Relaxed structures: Fm-3m K2Te(110) on Cmce P(010)

1 cell of K2Te(110) on 3 of P(010), with [1-10] along [10-1]; the film is strained by −1.0% and −4.5% in the plane and +2.4% along its normal. The learned potential PET-MAD placed the film on the substrate, for up to three pairs of terminations. DFT then relaxed up to 6 Å on each side of the interface, with the rest of the substrate held and the rest of the film rigid, and the same atoms of each slab alone.

The interface (14 K, 60 P and 7 Te atoms), relaxed in r2SCAN+rVV10:
81
Lattice="3.2871 4.4837 0 -6.5743 4.4837 0 0 0 57.6" pbc="T T F"
P -0.008 0.436 6.733
P -1.651 1.893 6.74
P -3.295 4.92 6.733
P -0.008 4.92 6.733
P -4.939 6.376 6.74
P -1.651 6.376 6.74
P -1.651 2.674 8.83
P 1.636 2.674 8.83
P -3.296 4.137 8.825
P -0.009 4.137 8.825
P -1.651 7.158 8.83
P -3.296 8.621 8.825
P 0 1.855 12.045
P -4.931 4.871 12.045
P -1.644 4.871 12.045
P 1.644 4.871 12.045
P -3.287 6.339 12.045
P 0 6.339 12.045
P -3.287 2.629 14.156
P 0 2.629 14.156
P -4.931 4.097 14.156
P -1.644 4.097 14.156
P 1.644 4.097 14.156
P -3.287 7.112 14.156
P 0 0.387 17.375
P -1.644 1.855 17.375
P -3.287 4.871 17.375
P 0 4.871 17.375
P -4.931 6.339 17.375
P -1.644 6.339 17.375
P -1.644 2.629 19.486
P 1.644 2.629 19.486
P -3.287 4.097 19.486
P 0 4.097 19.486
P -1.644 7.112 19.486
P -3.287 8.58 19.486
P 0 1.855 22.705
P -4.931 4.871 22.705
P -1.644 4.871 22.705
P 1.644 4.871 22.705
P -3.287 6.339 22.705
P 0 6.339 22.705
P -3.287 2.629 24.816
P 0 2.629 24.816
P -4.931 4.097 24.816
P -1.644 4.097 24.816
P 1.644 4.097 24.816
P -3.287 7.112 24.816
P 0.019 0.262 28.037
P -1.612 1.757 28.047
P -3.239 4.768 28.016
P 0.007 4.802 28.04
P -4.904 6.214 27.995
P -1.622 6.283 28.054
P 1.675 2.514 30.102
P 0.033 3.973 30.135
P -1.632 2.532 30.16
P -3.25 4.046 30.171
P -1.608 7.036 30.214
P -3.272 8.495 30.168
K -1.249 4.944 33.142
K -4.455 7.231 33.385
Te -4.497 3.825 33.484
Te 0.43 3.839 36.208
K -2.841 2.763 36.275
K -6.134 4.9 36.313
Te -4.483 3.83 39.189
K -1.179 4.902 39.189
K -4.5 7.241 39.189
K -2.857 2.758 42.133
Te 0.448 3.83 42.133
K -6.11 4.902 42.133
Te -4.483 3.83 45.077
K -1.179 4.902 45.077
K -4.5 7.241 45.077
K -2.863 2.765 47.973
K -6.109 4.898 47.969
Te 0.443 3.832 48.063
Te -4.49 3.835 50.808
K -1.301 4.971 50.887
K -4.385 7.188 50.894

The strained slab of Fm-3m K2Te(110) alone (14 K and 7 Te atoms), relaxed in r2SCAN+rVV10:
21
Lattice="3.2871 4.4837 0 -6.5743 4.4837 0 0 0 30.72" pbc="T T F"
K -1.254 4.941 6.601
K -4.323 7.155 6.625
Te -4.436 3.807 6.684
Te 0.489 3.81 9.441
K -2.81 2.739 9.522
K -6.073 4.88 9.521
Te -4.445 3.808 12.413
K -1.141 4.88 12.414
K -4.462 7.219 12.414
K -2.818 2.735 15.358
Te 0.486 3.808 15.357
K -6.071 4.88 15.358
Te -4.445 3.808 18.301
K -1.141 4.88 18.302
K -4.462 7.219 18.302
K -2.824 2.742 21.198
K -6.07 4.875 21.194
Te 0.481 3.81 21.288
Te -4.452 3.812 24.032
K -1.262 4.948 24.111
K -4.347 7.166 24.119
